Relaxed structures from a DFT study of interstitial F at the C core of the basal 90° Shockley partial in SiC (P63mc)

They can include metastable forms and reference structures, such as a clean host or a free molecule. Learned potentials proposed many of the starting structures, and made any amorphous part.

The host after the guest has left (448 C and 448 Si atoms), relaxed in r2SCAN:
896
Lattice="19.5304 -20.1947 -1.4829 17.7455 20.1947 1.5496 0 0 12.3107" pbc="T T T"
C 7.012 -2.979 -0.084
Si 5.334 -2.254 -0.105
C 19.104 -17.97 -0.038
Si 20.902 -17.345 -0.038
C 20.985 -15.451 -0.013
C 15.69 -15.425 -0.017
Si 17.463 -14.802 -0.011
Si 22.777 -14.827 -0.006
C 17.5 -12.908 0.011
C 22.815 -12.921 0.021
Si 15.737 -12.276 0.013
Si 21.042 -12.286 0.019
Si 26.389 -12.314 0.045
C 10.429 -10.416 0.023
C 15.736 -10.397 0.032
C 21.052 -10.391 0.039
Si 13.963 -9.779 0.032
Si 19.273 -9.76 0.04
Si 24.62 -9.747 0.048
C 8.648 -7.952 0.005
Si 10.42 -7.357 0.037
C 31.813 -5.316 0.025
Si 6.935 -4.852 -0.033
Si 28.18 -4.575 0.035
C 33.737 -2.811 -0.01
C 28.17 -2.601 0
Si 31.968 -2.15 -0.026
C 26.4 -10.396 0.051
C 13.941 -7.9 0.051
C 19.25 -7.863 0.06
C 24.616 -7.83 0.064
C 29.973 -7.824 0.05
Si 15.696 -7.259 0.06
Si 21.022 -7.231 0.066
Si 26.399 -7.177 0.065
C 10.412 -5.508 0.062
C 15.644 -5.375 0.086
C 20.968 -5.339 0.088
C 26.384 -5.256 0.08
Si 12.139 -4.819 0.085
Si 17.392 -4.728 0.091
Si 22.737 -4.693 0.095
C 12.084 -2.934 0.133
C 17.277 -2.835 0.116
C 22.62 -2.799 0.125
Si 15.481 -2.219 0.125
Si 20.792 -2.187 0.12
Si 26.225 -2.075 0.132
C 20.576 -0.304 0.139
Si 18.769 0.323 0.13
Si 10.321 -2.407 0.157
C 15.255 -0.334 0.153
Si 13.427 0.278 0.199
Si 24.047 0.369 0.196
C 25.841 -0.22 0.3
C 9.897 -0.574 0.452
C 8.31 -0.558 1.1
C 29.622 -0.195 1.301
C 4.438 -2.876 1.446
Si 7.891 -2.391 1.441
Si 2.714 -2.214 1.448
C 2.932 -0.318 1.409
Si 4.76 0.293 1.363
Si 31.412 0.386 1.422
C 4.939 2.184 1.427
Si 6.779 2.768 1.437
Si 18.246 -17.333 1.503
C 23.658 -15.471 1.529
C 18.329 -15.441 1.524
Si 14.834 -14.777 1.526
Si 20.111 -14.812 1.529
C 14.857 -12.894 1.548
Si 13.092 -12.272 1.55
Si 7.767 -7.351 1.538
C 7.78 -5.495 1.521
C 31 -2.759 1.527
Si 34.671 -2.185 1.522
Si 29.209 -2.051 1.498
C 34.881 -0.291 1.485
Si 36.685 0.333 1.497
C 31.587 2.275 1.495
Si 33.361 2.882 1.509
Si 28.167 3.02 1.524
C 6.821 4.677 1.493
C 28.179 4.868 1.539
Si 29.949 5.451 1.537
C 12.207 9.779 1.55
Si 10.43 10.439 1.543
Si 15.777 10.407 1.55
C 15.8 12.31 1.529
C 21.1 12.283 1.533
Si 17.585 12.932 1.526
Si 22.872 12.887 1.534
Si 12.242 12.975 1.527
C 17.645 14.824 1.504
C 22.909 14.763 1.51
Si 14.1 15.485 1.501
Si 19.436 15.452 1.499
C 19.555 17.349 1.467
Si 17.812 17.996 1.467
C 20.152 -12.913 1.553
C 25.489 -12.945 1.576
Si 18.383 -12.283 1.554
Si 23.713 -12.295 1.566
C 13.088 -10.406 1.567
C 18.389 -10.394 1.574
C 23.726 -10.389 1.582
Si 11.313 -9.807 1.565
Si 16.614 -9.765 1.575
Si 21.943 -9.754 1.582
Si 27.292 -9.746 1.593
C 11.302 -7.945 1.577
C 16.588 -7.875 1.596
C 21.928 -7.85 1.601
C 27.296 -7.818 1.6
Si 13.054 -7.298 1.592
Si 18.352 -7.243 1.602
Si 23.707 -7.209 1.606
Si 29.08 -7.17 1.588
C 13.019 -5.424 1.62
C 18.295 -5.355 1.625
C 23.665 -5.31 1.627
C 29.093 -5.235 1.575
Si 9.543 -4.917 1.602
Si 14.752 -4.752 1.629
Si 20.053 -4.714 1.631
Si 30.925 -4.659 1.561
Si 25.445 -4.645 1.63
C 10.51 2.085 1.648
C 21.249 2.229 1.646
C 26.431 2.389 1.638
Si 12.304 2.769 1.647
Si 17.701 2.837 1.64
Si 22.987 2.876 1.645
C 12.237 4.672 1.604
C 17.615 4.726 1.611
C 22.921 4.761 1.61
Si 8.627 5.288 1.56
Si 14.021 5.332 1.603
Si 19.379 5.365 1.607
Si 24.664 5.431 1.595
C 8.637 7.22 1.554
C 13.992 7.24 1.578
C 19.34 7.258 1.583
C 24.643 7.301 1.577
C 29.954 7.32 1.558
Si 12.204 7.865 1.569
Si 17.559 7.879 1.578
Si 22.869 7.894 1.579
Si 28.18 7.921 1.562
C 17.551 9.771 1.556
C 22.857 9.766 1.562
Si 21.089 10.397 1.555
Si 26.398 10.38 1.565
C 9.558 -3.087 1.667
C 14.651 -2.859 1.662
C 19.934 -2.821 1.656
C 25.351 -2.746 1.668
Si 12.868 -2.26 1.682
Si 18.125 -2.201 1.656
Si 23.486 -2.157 1.669
C 17.92 -0.316 1.67
C 23.218 -0.279 1.721
Si 16.106 0.309 1.683
Si 21.418 0.338 1.682
C 15.938 2.202 1.65
C 12.577 -0.378 1.764
Si 10.705 0.186 1.892
Si 26.623 0.544 1.882
Si 7.493 0.207 2.747
Si 28.834 0.548 2.804
C 5.62 -0.36 2.873
C 19.104 -17.97 3.04
Si 20.902 -17.345 3.04
Si 6.935 -4.852 3.045
C 7.012 -2.979 2.993
Si 5.334 -2.254 2.973
C 32.238 -0.263 2.974
Si 2.074 0.321 2.956
Si 34.037 0.349 3.019
C 7.686 2.105 2.966
C 2.242 2.213 2.979
C 34.206 2.239 3.045
C 29.009 2.394 3.041
Si 4.057 2.826 2.974
Si 30.768 2.943 3.042
Si 5.931 5.333 3.033
C 14.976 14.841 3.043
C 20.29 14.807 3.043
Si 22.071 15.422 3.04
Si 16.779 15.465 3.038
C 16.896 17.363 3.012
C 20.985 -15.451 3.065
C 15.69 -15.425 3.061
Si 17.463 -14.802 3.067
Si 22.777 -14.827 3.072
C 17.5 -12.908 3.089
C 22.815 -12.921 3.099
Si 15.737 -12.276 3.09
Si 21.042 -12.286 3.097
Si 26.389 -12.314 3.122
C 10.429 -10.416 3.101
C 15.736 -10.397 3.11
C 21.052 -10.391 3.117
C 26.4 -10.396 3.128
Si 13.963 -9.779 3.11
Si 19.273 -9.76 3.118
Si 24.62 -9.747 3.126
C 8.648 -7.952 3.083
C 13.941 -7.9 3.129
C 19.25 -7.863 3.138
C 24.616 -7.83 3.142
C 29.973 -7.824 3.128
Si 10.42 -7.357 3.115
Si 15.696 -7.259 3.138
Si 21.022 -7.231 3.144
Si 26.399 -7.177 3.143
C 10.412 -5.508 3.139
C 31.813 -5.316 3.103
Si 28.18 -4.575 3.112
C 33.737 -2.811 3.067
C 28.17 -2.601 3.077
Si 31.969 -2.15 3.052
Si 9.545 2.693 3.138
C 9.528 4.627 3.118
C 14.936 4.71 3.149
C 25.546 4.831 3.135
C 30.813 4.816 3.07
Si 11.321 5.297 3.133
Si 16.71 5.353 3.145
Si 22.031 5.381 3.145
Si 27.301 5.466 3.089
C 11.311 7.221 3.11
C 16.671 7.252 3.12
C 21.996 7.267 3.121
C 27.295 7.326 3.099
Si 9.531 7.866 3.094
Si 14.885 7.873 3.114
Si 20.22 7.883 3.118
Si 25.52 7.912 3.112
C 9.537 9.789 3.082
C 14.882 9.772 3.092
C 20.208 9.767 3.098
C 25.511 9.773 3.105
Si 13.105 10.417 3.086
Si 18.438 10.403 3.091
Si 23.738 10.386 3.098
C 13.127 12.329 3.068
C 18.458 12.299 3.069
C 23.74 12.259 3.079
Si 14.92 12.945 3.064
Si 20.235 12.918 3.067
C 15.644 -5.375 3.163
C 20.968 -5.339 3.166
C 26.384 -5.256 3.158
Si 12.139 -4.819 3.163
Si 17.392 -4.728 3.169
Si 22.737 -4.693 3.173
C 12.084 -2.934 3.211
C 17.277 -2.835 3.193
C 22.62 -2.799 3.203
Si 10.321 -2.407 3.235
Si 15.481 -2.219 3.203
Si 20.792 -2.187 3.197
Si 26.225 -2.075 3.209
C 15.255 -0.334 3.231
C 20.576 -0.304 3.217
Si 18.769 0.323 3.207
C 13.245 2.171 3.199
C 18.605 2.215 3.184
C 23.867 2.26 3.19
Si 15.019 2.818 3.184
Si 20.357 2.851 3.18
Si 25.57 2.97 3.174
C 20.276 4.737 3.151
Si 13.427 0.278 3.276
Si 24.047 0.369 3.273
C 25.841 -0.22 3.378
C 9.897 -0.574 3.53
C 8.31 -0.558 4.178
C 29.622 -0.195 4.378
Si 4.76 0.293 4.44
C 4.438 -2.876 4.524
Si 7.891 -2.391 4.519
Si 2.714 -2.214 4.526
C 2.932 -0.318 4.486
Si 31.412 0.386 4.5
C 4.939 2.184 4.505
Si 6.779 2.768 4.514
C 19.555 17.349 4.545
Si 17.812 17.996 4.545
C 18.008 19.892 4.518
Si 18.246 -17.333 4.581
C 23.658 -15.471 4.607
C 18.329 -15.441 4.602
Si 14.834 -14.777 4.603
Si 20.111 -14.812 4.607
C 14.857 -12.894 4.626
C 20.152 -12.913 4.631
Si 13.092 -12.272 4.627
Si 18.383 -12.283 4.632
Si 23.713 -12.295 4.643
C 13.088 -10.406 4.645
Si 11.313 -9.807 4.643
Si 7.767 -7.351 4.615
C 7.78 -5.495 4.598
Si 30.925 -4.659 4.639
C 31 -2.759 4.605
Si 34.671 -2.185 4.6
Si 29.209 -2.051 4.576
C 34.881 -0.291 4.563
Si 36.685 0.333 4.575
C 31.587 2.275 4.573
Si 33.361 2.882 4.586
Si 28.167 3.02 4.601
C 6.821 4.677 4.57
C 28.179 4.868 4.617
Si 8.627 5.288 4.638
Si 29.949 5.45 4.615
C 8.637 7.22 4.632
C 29.954 7.32 4.635
Si 12.204 7.865 4.647
Si 28.18 7.921 4.639
C 12.207 9.779 4.627
C 17.551 9.771 4.634
C 22.857 9.766 4.64
Si 10.43 10.439 4.62
Si 15.777 10.407 4.628
Si 21.089 10.397 4.633
Si 26.398 10.38 4.643
C 15.8 12.31 4.606
C 21.1 12.283 4.611
Si 17.585 12.932 4.604
Si 22.872 12.887 4.612
Si 12.242 12.975 4.604
C 17.645 14.824 4.581
C 22.909 14.763 4.588
Si 14.1 15.485 4.578
Si 19.436 15.452 4.577
C 25.489 -12.945 4.653
C 18.389 -10.394 4.652
C 23.726 -10.389 4.66
Si 16.614 -9.765 4.653
Si 21.943 -9.754 4.66
Si 27.292 -9.746 4.671
C 11.302 -7.945 4.654
C 16.588 -7.875 4.674
C 21.928 -7.85 4.679
C 27.296 -7.818 4.678
Si 13.054 -7.298 4.67
Si 18.352 -7.243 4.68
Si 23.707 -7.209 4.684
Si 29.08 -7.17 4.666
C 13.019 -5.424 4.697
C 18.295 -5.355 4.703
C 23.665 -5.31 4.705
C 29.093 -5.235 4.653
Si 9.543 -4.918 4.68
Si 14.752 -4.752 4.707
Si 20.053 -4.714 4.709
Si 25.445 -4.645 4.708
C 9.558 -3.087 4.745
C 14.652 -2.859 4.74
C 19.934 -2.821 4.733
C 25.351 -2.746 4.746
Si 18.125 -2.201 4.734
Si 23.486 -2.157 4.746
C 17.92 -0.316 4.748
C 10.51 2.085 4.726
C 15.938 2.202 4.728
C 21.249 2.229 4.724
C 26.431 2.389 4.715
Si 12.304 2.769 4.725
Si 17.701 2.837 4.718
Si 22.987 2.876 4.723
C 12.237 4.672 4.681
C 17.615 4.726 4.689
C 22.921 4.761 4.688
Si 14.021 5.332 4.681
Si 19.379 5.365 4.685
Si 24.664 5.431 4.673
C 13.992 7.24 4.656
C 19.34 7.258 4.661
C 24.643 7.301 4.655
Si 17.559 7.879 4.656
Si 22.869 7.894 4.656
Si 12.868 -2.26 4.76
C 12.577 -0.377 4.842
C 23.218 -0.279 4.798
Si 16.106 0.309 4.761
Si 21.418 0.338 4.76
Si 10.705 0.186 4.97
Si 26.624 0.544 4.96
Si 7.493 0.207 5.824
Si 28.833 0.548 5.882
C 5.62 -0.36 5.951
Si 2.074 0.321 6.034
C 7.686 2.105 6.044
C 19.104 -17.97 6.117
Si 20.902 -17.345 6.117
C 20.985 -15.451 6.142
C 15.69 -15.425 6.138
Si 17.463 -14.802 6.144
Si 22.777 -14.827 6.15
Si 6.935 -4.853 6.122
C 7.012 -2.979 6.071
C 33.737 -2.811 6.145
Si 5.334 -2.254 6.051
Si 31.968 -2.15 6.13
C 32.238 -0.263 6.052
Si 34.037 0.349 6.097
C 2.242 2.213 6.057
C 34.206 2.239 6.123
C 29.009 2.394 6.118
Si 4.056 2.826 6.052
Si 30.768 2.943 6.12
C 30.813 4.816 6.148
Si 5.931 5.333 6.11
C 13.127 12.329 6.146
C 18.458 12.299 6.146
Si 14.92 12.945 6.142
Si 20.235 12.918 6.145
C 14.976 14.841 6.121
C 20.29 14.807 6.121
Si 22.071 15.422 6.118
Si 16.779 15.465 6.116
C 16.896 17.363 6.09
C 17.5 -12.908 6.167
C 22.815 -12.921 6.176
Si 15.737 -12.276 6.168
Si 21.042 -12.286 6.174
Si 26.389 -12.314 6.2
C 10.429 -10.416 6.179
C 15.736 -10.397 6.188
C 21.052 -10.391 6.194
C 26.4 -10.396 6.206
Si 13.963 -9.779 6.188
Si 19.273 -9.76 6.195
Si 24.62 -9.747 6.204
C 8.648 -7.952 6.16
C 13.941 -7.9 6.207
C 19.25 -7.863 6.216
C 24.616 -7.83 6.219
C 29.973 -7.824 6.206
Si 10.42 -7.357 6.193
Si 15.696 -7.259 6.216
Si 21.022 -7.231 6.221
Si 26.399 -7.177 6.221
C 10.412 -5.508 6.217
C 15.644 -5.375 6.241
C 20.968 -5.339 6.243
C 26.384 -5.256 6.235
C 31.813 -5.316 6.181
Si 12.139 -4.819 6.24
Si 17.392 -4.728 6.246
Si 28.18 -4.575 6.19
C 28.17 -2.601 6.155
Si 9.545 2.693 6.216
C 9.528 4.627 6.195
C 14.936 4.71 6.226
C 20.276 4.737 6.229
C 25.546 4.831 6.213
Si 11.321 5.297 6.21
Si 16.71 5.353 6.222
Si 22.031 5.381 6.223
Si 27.301 5.466 6.167
C 11.311 7.221 6.187
C 16.671 7.252 6.198
C 21.996 7.267 6.199
C 27.295 7.326 6.177
Si 9.531 7.866 6.171
Si 14.885 7.873 6.192
Si 20.22 7.883 6.196
Si 25.52 7.912 6.19
C 9.537 9.789 6.16
C 14.883 9.772 6.17
C 20.208 9.767 6.175
C 25.511 9.773 6.183
Si 13.105 10.417 6.163
Si 18.438 10.403 6.169
Si 23.738 10.386 6.176
C 23.74 12.259 6.156
Si 22.737 -4.693 6.25
C 12.084 -2.934 6.288
C 17.277 -2.835 6.271
C 22.62 -2.799 6.281
Si 10.321 -2.407 6.312
Si 15.481 -2.219 6.281
Si 20.792 -2.187 6.275
Si 26.225 -2.075 6.287
C 15.255 -0.334 6.308
C 20.576 -0.304 6.295
Si 18.769 0.323 6.285
C 13.245 2.171 6.277
C 18.605 2.215 6.261
C 23.867 2.26 6.268
Si 15.019 2.818 6.262
Si 20.357 2.851 6.258
Si 25.57 2.97 6.252
Si 13.427 0.279 6.354
Si 24.047 0.369 6.351
C 25.841 -0.22 6.456
C 9.897 -0.574 6.608
C 8.31 -0.558 7.255
C 29.622 -0.195 7.456
Si 4.76 0.293 7.518
C 4.438 -2.876 7.602
Si 7.89 -2.391 7.597
Si 2.714 -2.214 7.604
C 2.932 -0.318 7.564
C 34.881 -0.291 7.641
Si 31.412 0.386 7.577
C 4.939 2.184 7.583
Si 6.779 2.768 7.592
C 6.821 4.677 7.648
C 19.555 17.349 7.622
Si 17.812 17.996 7.623
C 18.008 19.892 7.596
Si 18.246 -17.333 7.659
C 23.658 -15.471 7.684
C 18.329 -15.441 7.68
Si 14.834 -14.777 7.681
Si 20.111 -14.812 7.685
C 14.857 -12.894 7.703
C 20.152 -12.913 7.709
C 25.489 -12.945 7.731
Si 13.092 -12.272 7.705
Si 18.383 -12.283 7.709
Si 23.713 -12.295 7.721
C 13.088 -10.406 7.722
C 18.389 -10.394 7.73
C 23.726 -10.389 7.738
Si 11.313 -9.807 7.721
Si 16.614 -9.765 7.731
Si 21.943 -9.754 7.738
Si 27.292 -9.746 7.749
C 11.302 -7.945 7.732
Si 7.767 -7.351 7.693
Si 13.054 -7.298 7.748
Si 29.08 -7.17 7.744
C 7.78 -5.495 7.676
C 29.093 -5.235 7.731
Si 30.925 -4.659 7.717
C 31 -2.759 7.682
Si 34.671 -2.185 7.677
Si 29.209 -2.051 7.653
Si 36.685 0.333 7.652
C 31.587 2.275 7.651
Si 33.361 2.882 7.664
Si 28.167 3.02 7.679
C 28.179 4.868 7.695
Si 8.627 5.288 7.715
Si 29.949 5.45 7.692
C 8.637 7.22 7.709
C 13.992 7.24 7.733
C 19.34 7.258 7.738
C 24.643 7.301 7.732
C 29.954 7.32 7.713
Si 12.204 7.865 7.724
Si 17.559 7.879 7.733
Si 22.869 7.894 7.734
Si 28.18 7.921 7.717
C 12.207 9.779 7.705
C 17.551 9.771 7.712
C 22.857 9.766 7.717
Si 10.43 10.439 7.698
Si 15.777 10.407 7.705
Si 21.089 10.397 7.711
Si 26.398 10.38 7.721
C 15.8 12.31 7.684
C 21.1 12.283 7.688
Si 17.585 12.932 7.681
Si 22.872 12.887 7.69
Si 12.242 12.975 7.682
C 17.645 14.824 7.659
C 22.909 14.763 7.666
Si 14.1 15.485 7.656
Si 19.436 15.452 7.654
C 16.588 -7.875 7.751
C 21.928 -7.85 7.757
C 27.296 -7.818 7.756
Si 18.352 -7.243 7.758
Si 23.707 -7.209 7.762
C 13.019 -5.424 7.775
C 18.295 -5.355 7.781
C 23.665 -5.31 7.782
Si 9.543 -4.917 7.757
Si 14.752 -4.752 7.785
Si 20.053 -4.714 7.787
Si 25.445 -4.645 7.785
C 9.558 -3.087 7.822
C 14.652 -2.859 7.817
C 19.934 -2.821 7.811
C 25.351 -2.746 7.823
Si 12.868 -2.26 7.837
Si 18.125 -2.201 7.811
Si 23.486 -2.157 7.824
C 17.92 -0.316 7.826
Si 16.106 0.309 7.838
Si 21.418 0.338 7.838
C 10.51 2.085 7.803
C 15.938 2.202 7.806
C 21.249 2.229 7.802
C 26.431 2.389 7.793
Si 12.304 2.769 7.803
Si 17.701 2.837 7.796
Si 22.987 2.876 7.801
C 12.237 4.672 7.759
C 17.615 4.726 7.767
C 22.921 4.761 7.766
Si 14.021 5.332 7.759
Si 19.379 5.365 7.763
Si 24.664 5.431 7.751
C 12.577 -0.377 7.92
C 23.218 -0.279 7.876
Si 10.705 0.186 8.047
Si 26.624 0.544 8.037
Si 7.493 0.207 8.902
C 5.621 -0.36 9.029
Si 28.833 0.548 8.959
C 7.012 -2.979 9.148
Si 5.334 -2.254 9.128
C 32.238 -0.263 9.13
Si 2.074 0.321 9.111
C 7.686 2.105 9.122
C 2.242 2.213 9.134
Si 4.056 2.826 9.13
C 19.104 -17.97 9.195
Si 20.902 -17.345 9.195
C 20.985 -15.451 9.22
C 15.69 -15.425 9.216
Si 17.463 -14.802 9.222
Si 22.777 -14.827 9.227
C 17.5 -12.908 9.244
Si 15.737 -12.276 9.246
C 8.648 -7.952 9.238
Si 6.935 -4.853 9.2
C 33.737 -2.811 9.223
C 28.17 -2.601 9.233
Si 31.968 -2.15 9.207
Si 34.037 0.349 9.174
C 34.206 2.239 9.2
C 29.009 2.394 9.196
Si 30.768 2.943 9.198
C 30.813 4.816 9.226
Si 5.931 5.333 9.188
Si 27.301 5.466 9.245
Si 9.531 7.866 9.249
C 9.537 9.789 9.237
C 14.883 9.772 9.248
Si 13.105 10.417 9.241
Si 18.438 10.403 9.247
C 13.127 12.329 9.224
C 18.458 12.299 9.224
C 23.74 12.259 9.234
Si 14.92 12.945 9.219
Si 20.235 12.918 9.223
C 14.976 14.841 9.198
C 20.29 14.807 9.198
Si 22.071 15.422 9.195
Si 16.779 15.465 9.194
C 16.896 17.363 9.167
C 22.815 -12.921 9.254
Si 21.042 -12.286 9.252
Si 26.389 -12.314 9.278
C 10.429 -10.416 9.256
C 15.736 -10.397 9.265
C 21.052 -10.391 9.272
C 26.4 -10.396 9.284
Si 13.963 -9.779 9.265
Si 19.273 -9.76 9.273
Si 24.62 -9.747 9.281
C 13.941 -7.9 9.284
C 19.25 -7.863 9.293
C 24.616 -7.83 9.297
C 29.973 -7.824 9.283
Si 10.42 -7.357 9.271
Si 15.696 -7.259 9.293
Si 21.022 -7.231 9.299
Si 26.399 -7.177 9.298
C 10.412 -5.508 9.295
C 15.644 -5.375 9.319
C 20.968 -5.339 9.321
C 26.384 -5.256 9.313
C 31.813 -5.316 9.258
Si 12.139 -4.819 9.318
Si 17.392 -4.728 9.324
Si 22.737 -4.693 9.328
Si 28.18 -4.575 9.268
C 17.277 -2.835 9.349
C 18.605 2.215 9.339
C 23.867 2.26 9.346
Si 9.545 2.693 9.294
Si 15.019 2.818 9.339
Si 20.357 2.851 9.335
Si 25.57 2.97 9.33
C 9.528 4.627 9.273
C 14.936 4.71 9.304
C 20.276 4.737 9.306
C 25.546 4.831 9.291
Si 11.321 5.297 9.288
Si 16.71 5.353 9.3
Si 22.031 5.381 9.3
C 11.311 7.221 9.265
C 16.671 7.252 9.276
C 21.996 7.267 9.277
C 27.295 7.326 9.254
Si 14.885 7.873 9.269
Si 20.22 7.883 9.274
Si 25.52 7.912 9.267
C 20.208 9.767 9.253
C 25.511 9.773 9.261
Si 23.738 10.386 9.253
C 12.084 -2.934 9.366
C 22.62 -2.799 9.358
Si 10.321 -2.407 9.39
Si 15.481 -2.219 9.358
Si 20.792 -2.187 9.353
Si 26.225 -2.075 9.365
C 15.255 -0.334 9.386
C 20.576 -0.304 9.372
Si 13.427 0.279 9.432
Si 18.769 0.323 9.363
Si 24.047 0.369 9.429
C 13.246 2.171 9.354
C 25.841 -0.22 9.533
C 9.897 -0.574 9.685
C 8.31 -0.558 10.333
C 29.622 -0.195 10.534
C 2.932 -0.318 10.642
Si 4.76 0.293 10.596
Si 18.246 -17.333 10.736
C 4.438 -2.876 10.679
Si 7.89 -2.391 10.674
Si 2.714 -2.214 10.681
Si 29.209 -2.051 10.731
C 34.881 -0.291 10.718
Si 36.685 0.333 10.73
Si 31.412 0.386 10.655
C 4.939 2.184 10.66
C 31.587 2.275 10.728
Si 6.779 2.768 10.67
Si 33.361 2.882 10.742
C 6.821 4.677 10.726
C 17.645 14.824 10.737
C 22.909 14.763 10.743
Si 14.1 15.485 10.734
Si 19.436 15.452 10.732
C 19.555 17.349 10.7
Si 17.812 17.996 10.7
C 18.008 19.892 10.673
C 23.658 -15.471 10.762
C 18.329 -15.441 10.757
Si 14.834 -14.777 10.759
Si 20.111 -14.812 10.762
C 14.857 -12.894 10.781
C 20.152 -12.913 10.786
C 25.489 -12.945 10.809
Si 13.092 -12.272 10.783
Si 18.383 -12.283 10.787
Si 23.713 -12.295 10.799
C 13.088 -10.406 10.8
C 18.389 -10.394 10.807
C 23.726 -10.389 10.816
Si 11.313 -9.807 10.798
Si 16.614 -9.765 10.808
Si 21.943 -9.754 10.815
Si 27.292 -9.746 10.826
C 11.302 -7.945 10.81
C 16.588 -7.875 10.829
C 21.928 -7.85 10.834
C 27.296 -7.818 10.833
Si 7.767 -7.351 10.771
Si 13.054 -7.298 10.825
Si 18.352 -7.243 10.835
Si 23.707 -7.209 10.839
Si 29.08 -7.17 10.821
C 7.78 -5.495 10.754
C 29.093 -5.235 10.808
Si 9.542 -4.917 10.835
Si 30.925 -4.659 10.794
C 31 -2.759 10.76
Si 34.671 -2.185 10.755
Si 28.167 3.02 10.757
C 12.237 4.672 10.837
C 17.615 4.726 10.844
C 22.921 4.761 10.843
C 28.179 4.868 10.772
Si 8.627 5.288 10.793
Si 14.021 5.332 10.836
Si 19.379 5.365 10.84
Si 24.664 5.431 10.828
Si 29.949 5.451 10.77
C 8.637 7.22 10.787
C 13.992 7.24 10.811
C 19.34 7.258 10.816
C 24.643 7.301 10.81
C 29.954 7.32 10.791
Si 12.204 7.865 10.802
Si 17.559 7.879 10.811
Si 22.869 7.894 10.812
Si 28.18 7.921 10.795
C 12.207 9.779 10.783
C 17.551 9.771 10.789
C 22.857 9.766 10.795
Si 10.43 10.439 10.776
Si 15.777 10.407 10.783
Si 21.089 10.397 10.788
Si 26.398 10.38 10.798
C 15.8 12.31 10.762
C 21.1 12.283 10.766
Si 17.585 12.932 10.759
Si 22.872 12.887 10.767
Si 12.242 12.975 10.76
C 13.019 -5.424 10.853
C 18.295 -5.355 10.859
C 23.665 -5.31 10.86
Si 14.752 -4.752 10.862
Si 20.053 -4.714 10.864
Si 25.445 -4.645 10.863
C 9.558 -3.087 10.9
C 14.651 -2.859 10.895
C 19.934 -2.821 10.889
C 25.351 -2.746 10.901
Si 12.868 -2.26 10.915
Si 18.125 -2.201 10.889
Si 23.486 -2.157 10.902
C 17.92 -0.316 10.903
Si 16.106 0.309 10.916
Si 21.418 0.338 10.915
C 10.51 2.085 10.881
C 15.938 2.202 10.883
C 21.249 2.229 10.879
C 26.431 2.389 10.871
Si 12.304 2.769 10.88
Si 17.701 2.837 10.873
Si 22.987 2.876 10.878
C 12.577 -0.377 10.997
C 23.218 -0.279 10.954
Si 10.705 0.186 11.125
Si 26.624 0.544 11.115
Si 7.493 0.207 11.98
Si 28.833 0.548 12.037
C 5.621 -0.36 12.106
C 32.238 -0.263 12.208
Si 2.074 0.321 12.189
C 7.686 2.105 12.199
C 2.242 2.213 12.212
Si 4.057 2.826 12.207
C 16.896 17.363 12.245
Si 34.037 0.349 12.252
C 34.206 2.239 12.278
C 29.009 2.394 12.274
Si 30.768 2.943 12.275
C 30.813 4.816 12.303
Si 5.931 5.333 12.266
Si 27.301 5.466 12.323
C 11.311 7.221 12.343
C 27.295 7.326 12.332
Si 9.531 7.866 12.327
Si 14.885 7.873 12.347
Si 25.52 7.912 12.345
C 9.537 9.789 12.315
C 14.883 9.772 12.325
C 20.208 9.767 12.331
C 25.511 9.773 12.338
Si 13.105 10.417 12.319
Si 18.438 10.403 12.324
Si 23.738 10.386 12.331
C 13.127 12.329 12.301
C 18.458 12.299 12.302
C 23.74 12.259 12.312
Si 14.92 12.945 12.297
Si 20.235 12.918 12.3
C 14.976 14.841 12.276
C 20.29 14.807 12.276
Si 22.071 15.422 12.273
Si 16.779 15.465 12.271
C 13.245 2.171 12.432
C 18.605 2.215 12.417
C 23.867 2.26 12.423
Si 9.545 2.693 12.371
Si 15.019 2.818 12.417
Si 20.357 2.851 12.413
Si 25.57 2.97 12.407
C 9.528 4.627 12.351
C 14.936 4.71 12.382
C 20.276 4.737 12.384
C 25.546 4.831 12.368
Si 11.321 5.297 12.366
Si 16.71 5.353 12.378
Si 22.031 5.381 12.378
C 16.671 7.252 12.353
C 21.996 7.267 12.354
Si 20.22 7.883 12.351
C 18.008 19.892 13.751
